Relaxed point defects in Ag2CdSiTe4 (I-4)

Each is one defect in a periodic cell, named by the atoms that it adds and removes. Nearby atoms may have rearranged, and its site needn't be the most stable one. Unless it was free, the lattice is the bulk crystal's, which may come from another functional.

One Te vacancy (Ag12Cd6Si6Te23, charge +2), relaxed in r2SCAN:
47
Lattice="-9.612 3.204 -6.1578 -3.204 9.612 6.1578 3.204 9.612 -6.1578" pbc="T T T"
Ag -6.453 9.597 -9.26
Te -4.54 11.155 -7.872
Te -8.161 7.935 -7.779
Te -8.147 14.311 -7.826
Cd -6.698 12.28 -6.619
Cd -6.527 6.423 -6.075
Ag -9.566 9.681 -6.125
Ag -3.189 9.573 -6.046
Te 1.532 8.138 -4.552
Te -1.405 11.014 -4.587
Te -7.957 17.447 -4.6
Te -7.975 4.633 -4.483
Te -4.92 8.134 -4.5
Te -7.932 11.147 -4.427
Si -6.412 3.2 -3.121
Ag -9.627 6.434 -3.09
Si -6.394 9.631 -3.087
Si 0.015 9.557 -3.095
Ag -3.232 6.411 -3.009
Ag -9.696 12.902 -3.042
Ag -2.766 12.394 -2.687
Si -6.78 16.419 -2.715
Te -7.886 8.135 -1.661
Te -11.362 11.11 -1.653
Te -1.413 1.678 -1.649
Te -4.915 4.599 -1.637
Te -1.461 8.103 -1.623
Te -4.975 11.175 -1.626
Te -7.888 14.542 -1.588
Te -1.473 14.561 -1.631
Te -4.911 17.572 -1.644
Ag -5.949 6.737 -0.406
Ag -0.083 12.752 -0.067
Cd -3.095 3.195 -0.011
Cd -3.246 9.607 0.008
Cd -9.605 9.662 -0.012
Ag -12.795 12.795 -0.021
Ag -6.382 12.864 0.036
Cd -3.227 15.977 0.067
Te -1.672 4.981 1.617
Te -8.106 11.395 1.583
Te -1.726 11.371 1.628
Te -4.754 7.886 1.707
Te -4.733 14.288 1.693
Si -3.191 6.4 3.05
Ag -6.425 9.727 3.05
Si -3.2 12.828 3.082

One Te vacancy (Ag12Cd6Si6Te23, charge -2), relaxed in r2SCAN:
47
Lattice="-9.612 3.204 -6.1578 -3.204 9.612 6.1578 3.204 9.612 -6.1578" pbc="T T T"
Si -3.287 12.696 -9.224
Ag -6.51 15.91 -9.125
Ag -6.248 9.65 -9.048
Te -8.238 7.936 -7.772
Te -4.86 11.622 -7.603
Te -8.079 14.164 -7.616
Ag -3.47 9.648 -6.356
Cd -6.499 6.361 -6.164
Cd 0.003 12.751 -6.163
Cd -6.522 19.101 -6.165
Ag -9.546 9.755 -6.001
Cd -5.529 14.651 -5.759
Te -7.607 11.27 -4.747
Te -1.482 10.876 -4.648
Te -7.965 4.606 -4.494
Te -4.949 8.127 -4.545
Te 1.52 8.075 -4.43
Te -7.975 17.438 -4.431
Si -6.475 9.669 -3.196
Ag -9.495 12.659 -3.19
Si -6.301 15.78 -3.225
Ag -3.179 6.413 -3.147
Si -0.05 15.944 -3.117
Ag -3.294 19.189 -3.055
Si 0.037 9.613 -3.019
Ag -2.806 12.378 -2.792
Te -4.869 4.593 -1.77
Te -1.453 1.626 -1.669
Te -7.871 8.115 -1.703
Te -11.382 11.069 -1.722
Te -7.992 14.507 -1.652
Te -1.482 8.072 -1.629
Te -4.997 11.122 -1.644
Te -1.544 14.522 -1.616
Te -5.072 17.542 -1.643
Ag -6.339 6.312 -0.232
Cd -3.282 9.559 0.007
Ag -6.527 12.828 -0.035
Ag 0.016 12.789 -0.041
Cd -3.314 16.14 0.006
Ag -0.022 19.12 0.012
Te -1.69 4.915 1.623
Te -4.825 7.751 1.615
Te -8.187 11.285 1.591
Te -1.708 11.307 1.628
Te -4.712 14.204 1.585
Si -3.202 12.781 3.067

One Te vacancy (Ag12Cd6Si6Te23, charge +1, atomic moments summing to 0.5 μB), relaxed in r2SCAN:
47
Lattice="-9.612 3.204 -6.1578 -3.204 9.612 6.1578 3.204 9.612 -6.1578" pbc="T T T"
Ag -6.455 9.594 -9.249
Te -4.538 11.166 -7.858
Te -8.184 7.94 -7.767
Te -8.171 14.325 -7.8
Cd -6.696 12.296 -6.613
Cd -6.496 6.406 -6.119
Ag -9.575 9.698 -6.117
Cd -6.469 19.23 -6.119
Ag -3.199 9.564 -6.033
Te -1.423 11.033 -4.57
Te -7.969 4.647 -4.48
Te -4.941 8.135 -4.495
Te 1.514 8.132 -4.537
Te -7.954 17.463 -4.521
Te -7.932 11.156 -4.421
Si -6.411 3.193 -3.129
Ag -9.631 6.443 -3.068
Si -6.397 9.636 -3.077
Si 0.014 9.573 -3.093
Si -6.422 16.04 -3.08
Ag -3.224 6.409 -3.032
Ag -9.658 12.948 -2.99
Ag -3.28 19.287 -3.041
Ag -2.793 12.428 -2.68
Te -1.417 1.668 -1.662
Te -11.352 11.116 -1.663
Te -4.912 4.603 -1.644
Te -1.471 8.117 -1.625
Te -7.894 8.156 -1.64
Te -4.984 11.178 -1.607
Te -7.886 14.584 -1.592
Te -1.474 14.573 -1.613
Te -4.989 17.567 -1.633
Ag -5.956 6.735 -0.399
Cd -3.093 3.185 -0.013
Cd -3.242 9.625 0.023
Ag -12.795 12.783 -0.011
Ag -0.032 12.822 -0.01
Ag -6.432 12.9 0.011
Cd -3.286 16.05 0.001
Te -1.68 4.983 1.623
Te -8.108 11.38 1.586
Te -1.714 11.387 1.631
Te -4.753 7.895 1.708
Te -4.722 14.288 1.661
Si -3.202 6.406 3.061
Si -3.207 12.837 3.076

One Te vacancy (Ag12Cd6Si6Te23, charge -1, atomic moments summing to 0.6 μB), relaxed in r2SCAN:
47
Lattice="-9.612 3.204 -6.1578 -3.204 9.612 6.1578 3.204 9.612 -6.1578" pbc="T T T"
Si -3.265 12.749 -9.221
Ag -6.541 15.878 -9.15
Ag -6.293 9.747 -9.017
Te -8.226 7.928 -7.777
Te -4.808 11.656 -7.56
Te -8.106 14.145 -7.62
Ag -3.437 9.642 -6.332
Cd -6.44 6.375 -6.218
Cd 0.015 12.75 -6.159
Cd -6.523 19.158 -6.188
Ag -9.606 22.357 -6.147
Ag -9.499 9.763 -5.983
Cd -5.45 14.334 -5.489
Te -7.548 11.256 -4.723
Te -1.474 10.889 -4.625
Te -7.926 4.641 -4.52
Te -4.917 8.104 -4.532
Te 1.518 8.086 -4.473
Te -8.035 17.505 -4.474
Si -6.411 15.874 -3.289
Si -6.445 9.629 -3.17
Ag -9.493 12.632 -3.226
Ag -3.167 6.4 -3.102
Si -0.055 15.946 -3.134
Ag -3.295 19.178 -3.066
Si 0.045 9.59 -3.021
Ag -2.886 12.411 -2.824
Te -1.465 1.628 -1.678
Te -4.891 4.629 -1.706
Te -7.922 8.1 -1.705
Te -11.396 11.088 -1.744
Te -7.934 14.48 -1.731
Te -1.566 14.522 -1.655
Te -5.101 17.493 -1.711
Te -1.46 8.067 -1.612
Te -5.007 11.103 -1.622
Ag -6.408 6.317 -0.186
Ag -0.004 12.789 -0.077
Cd -3.265 9.558 0.01
Ag -6.521 12.836 -0.034
Cd -3.329 16.114 -0.018
Te -1.687 4.927 1.612
Te -4.829 7.757 1.601
Te -8.189 11.307 1.606
Te -1.707 11.31 1.625
Te -4.722 14.212 1.594
Si -3.205 12.778 3.062

One Ag vacancy (Ag11Cd6Si6Te24, charge -1), relaxed in r2SCAN:
47
Lattice="-9.612 3.204 -6.1578 -3.204 9.612 6.1578 3.204 9.612 -6.1578" pbc="T T T"
Ag -6.414 9.604 -9.24
Te -8.112 14.368 -7.958
Te -8.159 7.913 -7.762
Te -4.652 11.296 -7.807
Ag -3.2 9.616 -6.156
Cd -6.458 12.872 -6.244
Ag -9.554 15.956 -6.22
Ag -9.546 3.261 -6.06
Cd -6.456 6.351 -6.092
Te -4.902 14.581 -4.562
Te -7.905 17.476 -4.552
Te -4.901 8.167 -4.53
Te 1.486 8.155 -4.52
Te -1.485 11.044 -4.526
Te -7.878 11.085 -4.546
Te -7.941 4.714 -4.345
Si -6.395 3.172 -3.118
Ag -3.255 6.387 -3.059
Si -6.395 9.626 -3.068
Ag -9.612 12.793 -3.08
Ag -3.162 12.848 -3.111
Si -6.411 16.017 -3.105
Si -0.015 9.588 -3.038
Te -7.919 8.063 -1.831
Te -4.916 11.162 -1.663
Te -1.439 1.706 -1.589
Te -4.961 4.663 -1.606
Te -1.476 8.055 -1.616
Te -11.394 11.143 -1.613
Te -7.873 14.525 -1.641
Te -1.446 14.534 -1.632
Te -4.959 17.517 -1.641
Ag -6.461 6.483 -0.088
Cd -9.559 9.561 -0.102
Cd -3.208 9.619 -0.005
Ag -6.405 12.82 -0.005
Cd -3.213 16.01 0.003
Cd -3.145 3.275 0.079
Ag -0.051 6.356 0.089
Te -4.75 7.885 1.624
Te -8.087 11.315 1.61
Te -1.687 11.377 1.629
Te -4.712 14.261 1.663
Te -1.648 4.91 1.821
Si -3.214 6.432 3.048
Ag -6.393 9.634 3.102
Si -3.197 12.808 3.099

One Si vacancy (Ag12Cd6Si5Te24, charge -4), loosely relaxed in r2SCAN:
47
Lattice="-9.612 3.204 -6.1578 -3.204 9.612 6.1578 3.204 9.612 -6.1578" pbc="T T T"
Ag -6.39 12.806 -12.287
Ag -6.37 9.465 -9.419
Si -3.193 12.754 -9.241
Ag -6.453 16.035 -9.06
Te -8.154 7.883 -7.76
Te -4.619 11.221 -7.834
Te -8.184 14.294 -7.624
Cd -6.342 6.172 -6.223
Ag -3.014 9.541 -6.205
Cd -0.016 12.805 -6.161
Ag -9.59 9.629 -6.145
Cd -6.123 12.854 -6.098
Ag -3.26 15.809 -6.113
Ag -9.593 16.248 -6.098
Cd -6.661 19.183 -6.084
Te -4.937 8.166 -4.608
Te -7.857 11.074 -4.537
Te -1.479 11.071 -4.457
Te -7.954 4.667 -4.413
Te 1.538 8.154 -4.444
Te -4.982 14.618 -4.418
Te -7.815 17.397 -4.435
Ag -3.289 12.863 -3.259
Ag -3.17 6.433 -3.211
Si -6.429 9.559 -3.085
Si -0.048 16.029 -3.087
Si 0.055 9.641 -3.029
Ag -9.506 12.884 -2.947
Ag -3.278 19.184 -2.89
Te -1.448 1.694 -1.652
Te -4.904 4.708 -1.711
Te -11.37 11.175 -1.731
Te -1.511 14.54 -1.684
Te -7.806 14.61 -1.744
Te -5.007 17.44 -1.742
Te -1.47 8.121 -1.643
Te -4.993 11.115 -1.65
Te -7.857 8.133 -1.534
Ag -6.59 12.875 -0.071
Cd -3.257 16.234 -0.094
Cd -3.249 9.648 0.013
Te -4.677 14.255 1.535
Te -4.746 7.841 1.6
Te -8.127 11.318 1.623
Te -1.693 11.396 1.62
Te -1.695 4.95 1.658
Si -3.206 12.851 3.055

One Si vacancy (Ag12Cd6Si5Te24, charge -3, atomic moments summing to 0.7 μB), relaxed in r2SCAN:
47
Lattice="-9.612 3.204 -6.1578 -3.204 9.612 6.1578 3.204 9.612 -6.1578" pbc="T T T"
Ag -6.392 12.811 -12.293
Ag -6.351 9.478 -9.329
Si -3.2 12.755 -9.231
Ag -6.449 16.032 -9.082
Te -8.143 7.875 -7.757
Te -4.625 11.234 -7.792
Te -8.188 14.295 -7.655
Cd -6.342 6.155 -6.216
Ag -3.025 9.531 -6.202
Ag -9.587 9.63 -6.153
Cd -0.007 12.808 -6.161
Cd -6.181 12.878 -6.084
Ag -3.248 15.856 -6.143
Cd -6.581 19.158 -6.085
Te -4.934 8.157 -4.611
Te -7.875 11.086 -4.529
Te -1.487 11.07 -4.469
Te -7.858 17.364 -4.477
Te -7.953 4.655 -4.412
Te 1.554 8.143 -4.442
Te -4.955 14.654 -4.434
Ag -3.171 6.417 -3.217
Ag -3.285 12.856 -3.187
Si -6.417 9.574 -3.105
Si -0.031 16.025 -3.089
Si 0.044 9.625 -3.038
Ag -9.527 12.876 -2.926
Ag -3.26 19.198 -2.906
Te -7.806 14.63 -1.778
Te -5.006 17.459 -1.769
Te -1.44 1.701 -1.651
Te -4.907 4.706 -1.704
Te -1.475 8.108 -1.652
Te -11.362 11.144 -1.691
Te -1.531 14.558 -1.667
Te -7.843 8.13 -1.566
Te -4.999 11.135 -1.646
Ag -6.609 12.88 -0.087
Cd -3.287 16.254 -0.07
Cd -3.237 9.647 0.007
Ag -0.022 12.988 0.022
Te -4.681 14.245 1.521
Te -4.733 7.851 1.611
Te -8.12 11.322 1.63
Te -1.689 11.38 1.634
Te -1.686 4.948 1.656
Si -3.203 12.851 3.054

One interstitial Te atom (Ag12Cd6Si6Te25, charge -2), loosely relaxed in r2SCAN:
49
Lattice="-9.612 3.204 -6.1578 -3.204 9.612 6.1578 3.204 9.612 -6.1578" pbc="T T T"
Ag -6.535 9.562 -9.202
Si -3.329 12.732 -9.183
Ag -6.452 15.941 -9.246
Te -8.29 7.89 -7.834
Te -4.766 11.208 -7.762
Te -8.195 14.351 -7.747
Cd -6.522 6.384 -6.323
Ag -3.084 9.55 -6.232
Ag -9.582 22.383 -6.166
Cd -0.01 12.744 -6.14
Cd -6.465 12.811 -6.114
Ag -9.685 15.896 -5.929
Te -8.09 10.805 -4.9
Te -4.957 8.119 -4.713
Te -4.929 14.64 -4.551
Te -7.927 4.632 -4.516
Te 1.476 8.201 -4.516
Te -1.545 11.057 -4.473
Te -7.879 17.526 -4.499
Te -1.456 5.418 -3.849
Te -10.641 14.368 -3.819
Ag -4.07 5.952 -3.4
Si -6.567 9.487 -3.36
Ag -3.339 12.72 -3.051
Si -0.023 9.616 -3.024
Si -6.376 16.092 -3.044
Si -0.067 15.854 -2.931
Ag -9.08 12.305 -2.835
Te -5.596 11.332 -2.079
Te -4.788 17.658 -1.841
Te -7.881 8.018 -1.726
Te -1.723 8.284 -1.71
Te -1.377 1.767 -1.564
Te -11.359 10.968 -1.547
Te -1.589 14.369 -1.468
Te -7.694 14.564 -1.503
Te -5.226 4.564 -1.393
Ag -0.405 6.332 -0.29
Cd -9.467 9.592 0.034
Cd -3.396 16.053 0.027
Ag -6.389 6.64 0.159
Cd -2.452 9.665 0.534
Te -4.191 11.875 0.52
Ag -6.386 13.668 0.707
Te -8.091 11.539 1.609
Te -1.753 4.886 1.69
Te -4.482 7.863 1.697
Ag -6.07 9.94 2.775
Si -3.227 12.732 2.809

One interstitial Te atom (Ag12Cd6Si6Te25, charge -1, atomic moments summing to 0.6 μB), relaxed in r2SCAN:
49
Lattice="-9.612 3.204 -6.1578 -3.204 9.612 6.1578 3.204 9.612 -6.1578" pbc="T T T"
Ag -6.581 9.541 -9.18
Si -3.3 12.722 -9.182
Ag -6.447 15.936 -9.244
Te -8.314 7.851 -7.803
Te -4.764 11.204 -7.781
Te -8.185 14.348 -7.737
Cd -6.535 6.402 -6.265
Ag -3.131 9.627 -6.162
Cd 0.045 12.741 -6.142
Cd -6.417 12.832 -6.134
Ag -9.641 15.948 -5.956
Te -8.033 10.835 -4.847
Te -4.937 8.111 -4.657
Te -7.913 4.62 -4.504
Te 1.511 8.223 -4.513
Te -1.519 11.09 -4.461
Te -4.913 14.656 -4.529
Te -7.886 17.561 -4.483
Te -1.398 5.341 -3.91
Te -10.738 14.414 -3.927
Ag -3.996 5.952 -3.357
Si -6.576 9.437 -3.294
Si -6.4 16.093 -3.055
Si -0.01 9.625 -3.027
Ag -3.3 12.76 -3.043
Si -0.01 15.899 -2.965
Ag -9.122 12.391 -2.846
Te -5.707 11.463 -2.166
Te -1.697 8.24 -1.76
Te -1.439 1.697 -1.656
Te -7.895 8 -1.674
Te -4.879 17.608 -1.701
Te -11.328 11.024 -1.562
Te -1.509 14.41 -1.511
Te -7.752 14.584 -1.517
Te -5.188 4.546 -1.392
Ag -0.342 6.381 -0.269
Cd -9.478 9.626 0.04
Ag -12.789 12.818 -0.034
Cd -3.27 16.048 0.019
Ag -6.354 6.599 0.142
Te -4.157 11.858 0.246
Cd -2.537 9.58 0.479
Ag -6.441 13.618 0.707
Te -8.044 11.499 1.647
Te -1.708 4.909 1.672
Te -4.518 7.878 1.715
Si -3.268 12.717 2.812
Ag -6.321 9.672 3.012

One interstitial Si atom (Ag12Cd6Si7Te24, charge +4), relaxed in r2SCAN:
49
Lattice="-9.612 3.204 -6.1578 -3.204 9.612 6.1578 3.204 9.612 -6.1578" pbc="T T T"
Ag -5.914 9.567 -9.262
Si -3.186 12.802 -9.213
Te -8.015 7.852 -7.935
Te -8.121 14.375 -7.782
Te -4.632 11.385 -7.711
Ag -3.071 9.713 -6.231
Ag -3.28 15.948 -6.198
Cd -6.458 12.835 -6.103
Ag -9.615 15.96 -6.096
Cd -6.138 6.216 -5.764
Te -7.798 17.406 -4.658
Te -4.919 8.408 -4.635
Te -8.011 11.059 -4.585
Te -1.468 11.142 -4.555
Te -4.911 14.527 -4.5
Te -7.974 4.668 -4.379
Te 1.456 7.96 -4.352
Si -6.495 9.658 -3.095
Si 0.027 9.788 -3.099
Ag -9.714 12.693 -3.098
Ag -3.169 12.869 -3.112
Si -6.411 15.988 -3.101
Ag -9.667 6.538 -3.039
Ag -3.714 6.573 -3.041
Ag -3.199 19.138 -3.048
Si 0.018 6.395 -2.892
Te -1.537 8.164 -1.787
Te -8.078 14.598 -1.756
Te -4.974 11.206 -1.722
Te -1.325 14.396 -1.698
Te -1.476 1.612 -1.596
Te -4.958 4.665 -1.573
Te -7.829 8.103 -1.644
Te -11.331 11.03 -1.575
Te -5.002 17.505 -1.625
Ag -6.785 12.71 -0.304
Cd -3.138 15.945 -0.321
Ag 0.026 6.405 -0.222
Ag -12.542 12.938 -0.126
Cd -3.114 3.257 0.014
Cd -9.456 9.646 0.031
Cd -3.723 9.763 0.28
Te -1.613 5.027 1.559
Te -1.724 11.25 1.567
Te -4.821 7.706 1.692
Te -8.01 11.386 1.716
Te -4.606 14.397 1.85
Si -3.143 6.397 3.06
Si -3.172 12.609 3.099

One interstitial Si atom (Ag12Cd6Si7Te24, charge +3, atomic moments summing to 0.6 μB), relaxed in r2SCAN:
49
Lattice="-9.612 3.204 -6.1578 -3.204 9.612 6.1578 3.204 9.612 -6.1578" pbc="T T T"
Ag -6.199 9.63 -9.267
Si -3.194 12.803 -9.218
Te -8.058 7.818 -7.871
Te -8.121 14.376 -7.787
Te -4.644 11.342 -7.749
Ag -3.145 9.666 -6.182
Ag -3.244 15.978 -6.179
Cd -6.427 12.825 -6.137
Ag -9.583 16.009 -6.11
Cd -6.206 6.246 -5.876
Te -7.948 11.05 -4.566
Te -7.863 17.481 -4.581
Te 1.44 8.076 -4.49
Te -4.887 8.286 -4.549
Te -1.5 11.13 -4.55
Te -4.93 14.568 -4.521
Te -7.969 4.648 -4.427
Ag -9.632 6.502 -3.058
Ag -3.409 6.469 -3.062
Si -6.456 9.635 -3.077
Si 0.009 9.776 -3.092
Ag -9.654 12.721 -3.098
Ag -3.209 12.874 -3.126
Si -6.43 16.018 -3.103
Ag -3.204 19.178 -3.054
Si -0.008 6.397 -2.951
Te -1.521 8.208 -1.677
Te -4.956 11.189 -1.694
Te -1.355 14.417 -1.709
Te -7.971 14.541 -1.707
Te -1.473 1.616 -1.583
Te -4.962 4.697 -1.608
Te -7.84 8.104 -1.634
Te -11.345 11.075 -1.61
Te -5.007 17.535 -1.643
Cd -3.176 15.95 -0.307
Ag 0.029 6.403 -0.142
Ag -6.577 12.793 -0.125
Cd -3.166 3.25 -0.005
Cd -9.52 9.641 0.005
Ag -12.695 12.813 -0.015
Cd -3.549 9.716 0.196
Te -1.637 4.997 1.577
Te -1.683 11.284 1.586
Te -4.787 7.762 1.684
Te -8.049 11.378 1.687
Te -4.652 14.287 1.701
Si -3.154 6.399 3.054
Si -3.191 12.622 3.09

Te in place of one Ag atom (Ag11Cd6Si6Te25, charge +3), loosely relaxed in r2SCAN:
48
Lattice="-9.612 3.204 -6.1578 -3.204 9.612 6.1578 3.204 9.612 -6.1578" pbc="T T T"
Ag -6.329 9.522 -9.161
Si -3.175 12.727 -9.161
Ag -6.476 16.088 -9.185
Te -8.193 7.93 -7.774
Te -4.673 11.283 -7.752
Te -8.135 14.328 -7.785
Cd -6.338 6.481 -6.252
Ag -9.584 16.01 -6.163
Ag -3.233 9.582 -6.118
Cd -6.409 12.822 -6.123
Cd -0.079 12.868 -6.06
Ag -3.212 16.02 -6.135
Cd -6.324 19.14 -6.055
Te -4.914 8.14 -4.489
Te -7.922 11.047 -4.529
Te -1.539 11.057 -4.515
Te -4.896 14.566 -4.518
Te -7.922 17.445 -4.516
Te -7.846 4.766 -4.387
Te 1.418 8.005 -4.369
Ag -3.214 6.42 -3.062
Si -6.42 9.611 -3.079
Ag -3.241 12.817 -3.081
Ag -9.509 12.887 -3.15
Si -6.404 15.999 -3.087
Si -0.091 15.979 -3.141
Ag -3.326 19.16 -3.148
Si -0.044 9.682 -3.025
Te -1.61 1.793 -1.817
Te -11.213 11.048 -1.775
Te -1.456 8.105 -1.656
Te -4.972 4.725 -1.644
Te -7.864 8.079 -1.644
Te -4.965 11.114 -1.647
Te -7.836 14.497 -1.624
Te -1.443 14.473 -1.646
Te -5.001 17.544 -1.633
Cd -3.27 15.959 -0.13
Ag -0.012 6.451 -0.011
Cd -3.227 9.615 -0.038
Ag -6.334 12.84 -0.01
Te -1.68 4.989 1.624
Te -4.73 7.886 1.624
Te -1.671 11.339 1.594
Te -8.085 11.413 1.604
Te -4.705 14.291 1.661
Si -3.118 12.848 2.987
Te -3.209 9.579 6.103

Te in place of one Ag atom (Ag11Cd6Si6Te25, charge +1), loosely relaxed in r2SCAN:
48
Lattice="-9.612 3.204 -6.1578 -3.204 9.612 6.1578 3.204 9.612 -6.1578" pbc="T T T"
Ag -6.431 12.743 -12.266
Te -6.947 15.552 -9.535
Ag -6.434 9.525 -9.243
Si -3.092 12.704 -9.194
Te -4.673 11.251 -7.848
Te -8.161 7.915 -7.729
Te -8.41 14.107 -7.69
Ag -3.202 9.6 -6.2
Cd -0.006 12.704 -6.168
Cd -6.346 6.494 -6.11
Cd -6.237 12.803 -6.12
Ag -9.544 9.606 -6.048
Te -7.744 4.483 -4.564
Te -4.857 14.679 -4.581
Te 1.466 8.092 -4.508
Te -4.821 8.197 -4.473
Te -1.553 11.036 -4.51
Te -7.835 11.139 -4.515
Te -7.86 17.511 -4.546
Si -0.166 9.435 -3.139
Si -6.277 9.736 -3.058
Ag -9.564 12.856 -3.064
Ag -3.175 12.937 -3.147
Si -6.4 16.038 -3.086
Ag -3.279 6.346 -3.011
Te -7.799 8.193 -1.844
Te -4.932 17.537 -1.653
Te -1.396 1.673 -1.6
Te -4.979 4.654 -1.553
Te -1.521 8.01 -1.557
Te -11.32 11.163 -1.614
Te -4.837 11.269 -1.648
Te -7.843 14.55 -1.613
Te -1.464 14.566 -1.645
Ag -6.434 6.563 -0.12
Cd -9.51 9.559 -0.087
Cd -3.196 9.696 0.006
Ag -6.368 12.855 0.007
Ag -0.03 12.937 0.05
Cd -3.273 15.983 0.002
Te -1.907 5.105 1.603
Te -4.751 7.95 1.605
Te -8.026 11.316 1.603
Te -1.666 11.395 1.667
Te -4.721 14.275 1.712
Si -3.286 6.575 3.147
Ag -6.38 9.652 3.098
Si -3.192 12.822 3.114

Te in place of one Ag atom (Ag11Cd6Si6Te25, charge +2, atomic moments summing to 0.6 μB), loosely relaxed in r2SCAN:
48
Lattice="-9.612 3.204 -6.1578 -3.204 9.612 6.1578 3.204 9.612 -6.1578" pbc="T T T"
Si -3.189 12.813 -9.195
Ag -6.407 16.015 -9.216
Ag -6.248 9.546 -9.085
Te -8.137 14.346 -7.756
Te -8.123 7.916 -7.75
Te -4.617 11.334 -7.722
Ag -9.598 9.616 -6.166
Ag -3.213 16.018 -6.152
Cd -6.412 6.367 -6.112
Ag -3.239 9.587 -6.082
Cd -6.392 12.84 -6.118
Cd -0.084 12.833 -6.069
Ag -9.587 16.043 -6.15
Cd -6.344 19.174 -6.086
Te -7.945 4.624 -4.463
Te -4.916 8.125 -4.479
Te -7.897 11.045 -4.535
Te -1.526 11.041 -4.474
Te -4.885 14.584 -4.489
Te -7.907 17.472 -4.506
Te 1.42 7.977 -4.262
Ag -9.444 12.95 -3.19
Si -0.026 15.953 -3.162
Ag -3.348 19.152 -3.205
Si -6.403 9.611 -3.069
Si -6.392 16.031 -3.067
Ag -3.182 6.431 -3.043
Si -0.033 9.659 -2.977
Ag -3.206 12.841 -3.049
Te -1.654 1.879 -1.912
Te -11.181 11.044 -1.85
Te -4.945 4.743 -1.634
Te -7.87 8.086 -1.648
Te -1.469 8.117 -1.582
Te -4.959 11.129 -1.636
Te -7.829 14.545 -1.602
Te -1.43 14.521 -1.626
Te -4.986 17.577 -1.618
Te -0.448 18.874 -0.459
Cd -3.235 16.038 -0.071
Cd -3.242 9.634 0.002
Ag -6.352 12.85 -0.008
Te -1.66 4.924 1.606
Te -4.712 7.855 1.63
Te -8.116 11.433 1.59
Te -1.676 11.371 1.607
Te -4.694 14.315 1.632
Si -3.102 12.911 2.995

Te in place of one Si atom (Ag12Cd6Si5Te25, charge +2), relaxed in r2SCAN:
48
Lattice="-9.612 3.204 -6.1578 -3.204 9.612 6.1578 3.204 9.612 -6.1578" pbc="T T T"
Ag -6.462 9.645 -9.237
Si -3.238 12.77 -9.238
Te -8.158 7.94 -7.779
Te -4.645 11.227 -7.808
Te -8.14 14.314 -7.828
Cd -6.439 12.721 -6.236
Ag -9.609 3.239 -6.132
Cd -6.498 6.482 -6.057
Ag -9.598 9.635 -6.145
Ag -3.199 9.633 -6.067
Te -4.69 14.437 -4.754
Te -8.113 17.592 -4.696
Te -7.943 4.639 -4.474
Te -4.896 8.169 -4.479
Te 1.522 8.167 -4.541
Te -7.932 11.098 -4.492
Te -1.448 11.075 -4.53
Ag -9.643 6.425 -3.092
Ag -3.196 6.407 -3.053
Si -6.401 9.649 -3.081
Si 0.007 9.581 -3.082
Ag -3.168 12.756 -3.125
Te -6.434 15.957 -3.077
Ag -9.654 12.801 -3.034
Te -4.952 4.676 -1.669
Te -7.865 8.115 -1.686
Te -11.432 11.15 -1.656
Te -1.483 14.514 -1.688
Te -1.424 1.703 -1.639
Te -1.452 8.094 -1.637
Te -4.936 11.149 -1.642
Te -4.821 17.673 -1.476
Te -8.051 14.307 -1.358
Ag -6.329 6.462 -0.108
Cd -9.619 9.654 -0.121
Ag -0.042 12.785 -0.106
Cd -3.162 3.223 -0.025
Cd -3.179 9.642 -0.016
Ag -6.376 12.716 0.108
Cd -3.161 15.956 0.068
Te -1.696 4.98 1.626
Te -4.718 7.892 1.604
Te -1.661 11.368 1.644
Te -8.148 11.293 1.659
Te -4.715 14.257 1.678
Si -3.228 6.419 3.027
Ag -6.35 9.648 3.09
Si -3.173 12.82 3.085

Ag in place of one Te atom (Ag13Cd6Si6Te23, charge +1), relaxed in r2SCAN:
48
Lattice="-9.612 3.204 -6.1578 -3.204 9.612 6.1578 3.204 9.612 -6.1578" pbc="T T T"
Ag -6.41 12.803 -12.291
Ag -6.342 9.475 -9.312
Te -4.608 11.227 -7.886
Te -8.161 7.935 -7.799
Te -8.211 14.371 -7.796
Cd -6.714 12.379 -6.565
Cd -6.367 6.389 -6.26
Ag -9.581 9.654 -6.134
Cd -6.452 19.236 -6.134
Ag -3.317 9.702 -5.975
Te -7.912 4.698 -4.557
Te -7.81 17.365 -4.574
Te -4.933 8.103 -4.497
Te 1.532 8.148 -4.465
Te -1.444 11.078 -4.547
Te -7.935 11.1 -4.43
Ag -3.782 15.303 -3.569
Si -6.12 15.959 -3.179
Si -6.431 3.227 -3.136
Ag -9.603 6.411 -3.087
Si -6.401 9.577 -3.078
Si -0.012 9.596 -3.07
Ag -3.22 6.366 -3.041
Ag -9.609 12.943 -3.021
Ag -3.336 19.307 -2.955
Ag -2.992 12.566 -2.847
Te -7.75 14.584 -1.718
Te -1.432 1.687 -1.641
Te -4.974 4.657 -1.61
Te -7.893 8.116 -1.614
Te -1.482 8.097 -1.623
Te -11.357 11.143 -1.644
Te -5.012 11.149 -1.622
Te -1.569 14.613 -1.635
Te -5.088 17.673 -1.524
Ag -6.22 6.543 -0.116
Cd -3.134 3.213 -0.025
Cd -3.268 9.613 -0.016
Ag -0.081 12.839 0.026
Ag -6.463 12.882 -0.009
Cd -3.344 16.173 0.071
Te -1.696 4.983 1.646
Te -8.118 11.395 1.608
Te -1.749 11.353 1.636
Te -4.729 14.269 1.636
Te -4.793 7.893 1.752
Si -3.19 6.425 3.085
Si -3.216 12.836 3.078
